Relaxed crystal structures

Th2Co17 (R-3m), relaxed in r2SCAN:
{"group": "R-3m", "cell": {"a": 8.338, "c": 12.183}, "sites": [["Th", "6c", 0, 0, 0.3431], ["Co", "6c", 0, 0, 0.095], ["Co", "9d", 0.5, 0, 0.5], ["Co", "18f", 0.2813, 0, 0], ["Co", "18h", 0.1648, 0.8352, 0.1787]]}
